Relaxed surfaces of AlGa2O4 (R3m)

Miller indices refer to the conventional cell with roughly a = 5.7 Å, c = 33.1 Å. A slab's termination, or an adsorbate's site, needn't be the most stable one. Unless it was free, the lattice is the bulk crystal's, which may come from another functional.

A (0001) slab (4 Al, 8 Ga and 16 O atoms), relaxed in r2SCAN with the first 11 atoms held:
28
Lattice="5.7278 0 0 -2.8639 4.9604 0 0 0 23.2542" pbc="T T F"
O 0 0 10.656
O -1.316 2.547 10.806
O 1.316 2.547 10.806
O 0 4.827 10.806
Ga 2.864 1.653 11.415
Al 0 3.307 12.011
Ga 0 0 12.582
O 0 1.781 13.089
O -1.322 4.07 13.089
O 1.322 4.07 13.089
O 2.864 1.653 13.28
Ga 0 0 6.954
Ga 2.864 1.653 7.665
O 1.355 0.782 8.64
O 4.373 0.782 8.64
O 2.864 3.396 8.64
O 0 3.307 8.773
Al 0 1.663 9.559
Al -1.424 4.129 9.559
Al 1.424 4.129 9.559
Ga 2.864 0.003 14.478
Ga 1.435 2.479 14.478
Ga 4.293 2.479 14.478
O 0 3.307 15.327
O 1.455 0.84 15.4
O 4.273 0.84 15.4
O 2.864 3.28 15.4
Ga 0 0 16.103

A (11-20) slab (16 Al, 32 Ga and 64 O atoms), relaxed in r2SCAN:
112
Lattice="9.9208 0 0 3.3069 11.0278 0 0 0 25.5074" pbc="T T F"
O 7.918 3.744 6.765
O 5.418 7.613 7.027
O 0.666 1.33 7.156
Ga 9.144 2.557 7.207
O 12.552 9.658 7.277
Ga 9.41 6.434 7.382
Al 4.042 8.514 7.449
O 5.665 2.491 8.094
Ga 6.742 4.096 8.184
Al 9.854 0.048 8.339
O 8.352 1.146 8.334
O 3.295 1.204 8.34
Ga 6.326 6.676 8.342
O 8.122 7.431 8.42
Ga 6.569 0.742 8.519
Ga 1.7 2.295 8.523
O 9.925 9.829 8.529
O 10.12 3.464 8.552
O 4.761 9.857 8.55
Al 11.542 8.884 8.678
O 3.133 7.747 8.752
Ga 6.397 10.548 8.827
Ga 4.378 2.405 9.529
O 2.734 3.395 9.634
O 10.615 7.731 9.745
Al 8.946 8.494 9.674
O 0.753 1.11 9.789
O 7.551 3.463 9.848
O 12.452 9.949 9.9
Ga 9.215 2.672 10.008
O 5.644 7.597 10.01
O 7.487 9.743 9.992
O 5.696 0.997 10.1
Al 4.034 8.597 10.077
O 5.011 3.251 11.115
Ga 1.828 4.293 11.165
Ga 11.51 6.79 11.179
O 8.251 7.78 11.242
O 3.386 1.015 11.303
O 8.279 1.373 11.343
Ga 6.723 2.602 11.324
O 4.949 9.658 11.34
Ga 1.611 0.558 11.37
O 10.08 3.427 11.435
Ga 4.873 5.979 11.407
Al 6.598 8.512 11.354
O 9.773 9.871 11.44
Ga 11.508 10.524 11.412
Al 8.253 10.995 11.374
O 3.303 7.673 11.456
Ga 4.187 2.515 12.636
Al 9.087 8.58 12.631
O 7.465 9.804 12.607
O 5.668 1.127 12.656
O 2.568 3.446 12.686
O 7.528 3.446 12.822
O 5.723 7.61 12.75
O 10.683 7.61 12.757
O 0.707 1.127 12.852
Ga 9.147 2.515 12.871
Al 4.126 8.58 12.876
O 12.425 9.804 12.901
Ga 6.572 0.558 14.137
O 5.119 3.427 14.073
Ga 9.834 5.979 14.101
O 8.263 7.673 14.051
O 4.812 9.871 14.068
Ga 6.547 10.524 14.095
Al 13.213 10.995 14.134
O 8.346 1.015 14.205
O 3.318 1.373 14.165
Ga 1.762 2.602 14.184
Al 11.558 8.512 14.153
O 9.909 9.658 14.168
Ga 6.788 4.293 14.342
Ga 6.55 6.79 14.328
O 3.29 7.78 14.266
O 9.972 3.251 14.393
O 0.735 0.997 15.408
Al 8.995 8.597 15.431
Ga 4.255 2.672 15.499
O 10.604 7.597 15.497
O 12.448 9.743 15.515
O 7.492 9.949 15.607
O 5.713 1.11 15.718
O 2.59 3.463 15.659
O 5.654 7.731 15.762
Al 3.985 8.494 15.834
O 7.694 3.395 15.874
Ga 9.338 2.405 15.978
Ga 11.357 10.548 16.68
O 8.094 7.747 16.756
Al 6.582 8.884 16.829
Ga 1.609 0.742 16.988
Ga 6.66 2.295 16.985
O 5.16 3.464 16.956
O 4.964 9.829 16.979
O 9.721 9.857 16.957
O 3.162 7.431 17.088
Al 4.894 0.048 17.168
O 3.391 1.146 17.174
O 8.255 1.204 17.168
Ga 11.287 6.676 17.166
Ga 1.782 4.096 17.324
O 10.625 2.491 17.414
Ga 4.449 6.434 18.125
Al 9.002 8.514 18.058
O 7.592 9.658 18.23
Ga 4.184 2.557 18.3
O 5.627 1.33 18.352
O 10.378 7.613 18.48
O 2.958 3.744 18.743

A (01-15) slab (12 Al, 24 Ga and 48 O atoms), relaxed in r2SCAN with the first 30 atoms held:
84
Lattice="5.7278 0 0 2.8639 13.7827 0 0 0 25.5951" pbc="T T F"
Ga 2.864 0.467 10.687
Ga 2.864 6.316 10.939
Ga 2.864 12.633 11.541
Al 5.728 1.943 11.777
O 1.316 3.447 11.804
O 4.412 3.447 11.804
O 1.376 0.671 11.914
O 4.352 0.671 11.914
Al 5.728 4.867 11.919
O 1.322 6.188 11.955
O 4.406 6.188 11.955
O 4.291 9.061 11.967
O 7.164 9.061 11.967
Ga 5.728 7.861 12.073
Ga 2.864 3.399 12.885
Ga 2.864 9.278 13.159
Al 1.444 0.443 13.777
Al 4.284 0.443 13.777
O 5.728 1.799 13.752
O 5.728 4.814 13.787
O 2.864 13.025 13.821
O 2.864 1.839 13.949
O 5.728 7.49 13.886
O 2.864 7.578 13.945
O 5.728 13.085 13.947
O 2.864 4.891 14.003
Ga 1.449 6.356 14.081
Ga 4.279 6.356 14.081
Ga 2.864 11.275 14.656
Ga 5.728 3.341 14.908
O 4.446 11.837 7.653
O 7.009 11.837 7.653
Ga 2.864 2.077 7.773
O 4.13 9.208 7.816
O 7.325 9.208 7.816
Ga 5.728 10.359 7.847
O 1.639 6.374 7.891
O 4.089 6.374 7.891
O 1.62 3.577 7.983
O 4.108 3.577 7.983
Al 2.864 4.95 8.046
Al 2.864 7.805 8.009
Ga 2.864 10.878 8.021
Ga 5.728 13.14 8.319
Ga 5.728 6.34 8.784
O 5.728 10.418 9.749
Al 1.391 3.414 9.788
Al 4.337 3.414 9.788
O 2.864 2.223 9.9
O 2.864 4.776 9.91
O 2.864 7.844 9.863
O 2.864 10.499 9.861
O 5.728 2.244 9.995
O 5.728 4.796 9.966
O 5.728 7.809 10.019
Ga 4.286 9.297 10.102
Ga 7.169 9.297 10.102
Ga 5.728 9.839 15.49
O 1.538 0.5 15.772
O 4.189 0.5 15.772
O 4.414 11.364 15.77
O 7.041 11.364 15.77
Al 5.728 12.809 15.784
Al 2.864 1.855 15.906
O 1.538 3.249 15.922
O 4.19 3.249 15.922
O 1.426 6.053 15.975
O 4.302 6.053 15.975
Ga 2.864 4.871 16.103
Ga 5.728 0.475 16.927
Ga 5.728 6.083 17.145
O 5.728 12.508 17.597
Ga 5.728 8.472 17.719
Al 4.231 11.387 17.694
Al 7.224 11.387 17.694
O 2.864 1.964 17.769
O 2.864 12.678 17.776
Ga 1.431 3.222 17.917
Ga 4.296 3.222 17.917
O 5.728 1.965 18.034
O 2.864 4.503 17.996
O 2.864 10.281 17.983
O 5.728 4.507 18.139
O 5.728 10.201 18.165

A (01-12) slab (12 Al, 24 Ga and 48 O atoms), relaxed in r2SCAN with the first 28 atoms held:
84
Lattice="5.7278 0 0 0 11.513 0 0 0 27.3641" pbc="T T F"
O 2.864 7.853 11.721
O 0 7.958 11.893
Al 1.42 6.589 12.212
Al 4.307 6.589 12.212
O 1.437 1.116 12.293
O 4.291 1.116 12.293
Ga 2.864 9.699 12.275
O 2.864 5.476 12.667
Ga 0 0.027 12.807
O 0 5.576 12.765
Ga 2.864 1.732 13.338
O 1.322 9.928 13.273
O 4.406 9.928 13.273
Al 0 8.676 13.694
Ga 2.864 4.122 14.055
O 1.316 7.304 14.076
O 4.412 7.304 14.076
O 0 0.304 14.636
Al 0 5.882 14.569
O 2.864 0.406 14.661
O 1.376 4.736 15.136
O 4.352 4.736 15.136
Ga 2.864 7.631 15.107
Ga 1.449 10.819 15.21
Ga 4.279 10.819 15.21
Ga 0 2.898 15.414
O 0 9.271 15.466
O 2.864 9.417 15.643
O 0 9.167 7.091
O 1.338 2.635 7.325
O 4.39 2.635 7.325
O 2.864 9.192 7.282
Al 1.438 8.059 7.685
Al 4.289 8.059 7.685
Ga 0 10.859 7.752
O 0 6.921 7.928
Ga 2.864 2.191 8.003
O 2.864 6.916 8.091
Ga 0 3.144 8.434
O 1.515 11.321 8.554
O 4.213 11.321 8.554
Al 2.864 10.131 8.888
Ga 0 5.513 9.217
O 1.548 8.709 9.456
O 4.18 8.709 9.456
O 2.864 1.781 9.824
O 0 1.863 9.883
Al 2.864 7.291 9.87
Ga 1.42 0.762 10.388
Ga 4.308 0.762 10.388
O 1.494 6.128 10.416
O 4.234 6.128 10.416
Ga 0 9.088 10.416
Ga 2.864 4.411 10.563
O 2.864 10.728 10.723
O 0 10.863 10.931
O 0 6.414 16.507
O 2.864 6.525 16.665
Al 1.441 5.133 16.916
Al 4.287 5.133 16.916
Ga 0 8.264 16.96
O 1.386 11.154 17.111
O 4.342 11.154 17.111
O 2.864 4.101 17.39
O 0 4.053 17.46
Ga 2.864 10.177 17.616
O 1.511 8.457 18.024
O 4.217 8.457 18.024
Ga 0 0.274 18.219
Al 2.864 7.208 18.467
O 1.591 5.815 18.844
O 4.137 5.815 18.844
Ga 0 2.692 18.906
Al 2.864 4.216 19.145
O 2.864 10.395 19.513
Ga 0 6.347 19.587
O 0 10.403 19.674
O 1.553 3.25 19.858
O 4.175 3.25 19.858
Ga 1.425 9.181 19.872
Ga 4.303 9.181 19.872
O 2.864 7.936 20.191
O 0 7.928 20.453
Ga 2.864 1.984 20.877
